Relaxed crystal structures

HgCd2 (P-3m1), no spin, relaxed in r2SCAN:
{"group": "P-3m1", "cell": {"a": 3.038, "c": 8.626}, "sites": [["Cd", "2d", "1/3", "2/3", 0.3357], ["Hg", "1a", 0, 0, 0]]}
